Relaxed structures from a DFT study of a free-standing (010) film of 6 cation layers cut from polar orthorhombic (Pca21) HfO2; polar axis c, with 1 × (O replaced by NH) on each face per 26 Å² cell

They can include metastable forms, forms that only their symmetry keeps from distorting, and reference structures, such as a clean host or a free molecule. Many lattices were held, and may come from another functional. Learned potentials proposed many of the starting structures, and made any amorphous part.

A film (2 H, 12 Hf, 2 N and 22 O atoms), relaxed in r2SCAN+rVV10:
38
Lattice="5.0381 0 0 0 5.2247 0 0 0 31.1" pbc="T T F"
H 4.811 3.503 7.018
N 4.851 3.55 8.037
O 2.304 1.028 8.306
Hf 1.047 4.896 9.081
Hf 3.593 2.289 9.273
O 4.836 0.856 10.095
O 2.419 3.845 10.148
O 4.867 3.459 10.588
O 2.478 1.278 10.938
Hf 3.748 4.988 11.657
Hf 1.305 2.716 11.757
O 0.559 4.616 12.625
O 2.999 3.368 12.727
O 3.087 0.676 13.436
O 0.47 1.907 13.367
Hf 1.232 0.149 14.366
Hf 3.731 2.416 14.403
O 5.009 3.835 15.341
O 2.468 3.985 15.352
O 2.468 1.372 15.748
O 5.009 1.223 15.76
Hf 1.232 2.762 16.735
Hf 3.731 5.029 16.697
O 3.087 3.289 17.665
O 0.47 4.519 17.733
O 2.999 0.756 18.373
O 0.559 2.004 18.475
Hf 1.305 0.103 19.343
Hf 3.748 2.375 19.444
O 2.478 3.891 20.163
O 4.867 0.846 20.512
O 2.419 1.233 20.952
O 4.835 3.468 21.006
Hf 3.593 4.902 21.828
Hf 1.047 2.284 22.019
O 2.305 3.64 22.795
N 4.851 0.937 23.063
H 4.811 0.89 24.082

A film (2 H, 12 Hf, 2 N and 22 O atoms), relaxed in r2SCAN+rVV10:
38
Lattice="5.0381 0 0 0 5.2247 0 0 0 30.9" pbc="T T F"
H 4.826 3.524 6.989
N 4.866 3.57 8.008
O 2.321 1.046 8.276
Hf 1.063 4.916 9.053
Hf 3.609 2.307 9.243
O 4.858 0.88 10.073
O 2.432 3.858 10.116
O 4.879 3.482 10.555
O 2.496 1.29 10.907
Hf 3.761 5 11.628
Hf 1.312 2.724 11.722
O 0.565 4.616 12.607
O 3.004 3.381 12.694
O 0.477 1.903 13.321
O 3.086 0.685 13.406
Hf 1.253 0.149 14.34
Hf 3.738 2.42 14.364
O 5.016 3.83 15.291
O 2.497 3.989 15.343
O 5.018 1.226 15.692
O 2.497 1.386 15.75
Hf 1.219 2.796 16.671
Hf 3.771 5.068 16.702
O 2.997 3.307 17.703
O 0.553 4.516 17.654
O 0.48 1.824 18.329
O 3.083 0.584 18.441
Hf 3.85 2.503 19.302
Hf 1.233 0.225 19.421
O 5.023 3.917 20.174
O 2.338 1.799 20.428
O 4.926 1.367 20.936
O 2.307 4.416 21.005
Hf 1.077 2.941 21.8
Hf 3.469 0.443 22.026
N 4.748 4.191 22.893
O 2.247 1.699 22.952
H 4.749 4.082 23.911
